Relaxed structures: F-43m InP(110) on R3m BaTiO3(11-20)

1 cell of InP(110) on 1 of BaTiO3(11-20), with [1-10] along [1-10-1]; the film is strained by −3.7% and −4.0% in the plane and +3.1% along its normal. The learned potential PET-MAD placed the film on the substrate, for up to three pairs of terminations. DFT then relaxed up to 6 Å on each side of the interface, with the rest of the substrate held and the rest of the film rigid, and the same atoms of each slab alone.

The strained slab of F-43m InP(110) alone (11 In and 11 P atoms), relaxed in r2SCAN+rVV10:
22
Lattice="4.0016 0 0 0.0153 5.6645 0 0 0 35.84" pbc="T T F"
P 3.887 1.421 6.919
In 1.886 2.712 7.606
In 3.882 0.31 9.231
P 1.895 4.47 9.378
P 3.888 1.601 11.449
In 1.888 3.105 11.515
In 3.882 0.298 13.629
P 1.895 4.469 13.629
P 3.889 1.636 15.776
In 1.889 3.13 15.775
In 3.882 0.298 17.922
P 1.895 4.469 17.922
P 3.889 1.636 20.069
In 1.889 3.13 20.068
In 3.882 0.298 22.215
P 1.895 4.469 22.215
In 1.886 3.104 24.323
P 3.885 1.605 24.384
P 1.891 4.463 26.461
In 3.877 0.295 26.589
In 1.889 2.712 28.227
P 3.888 1.426 28.904
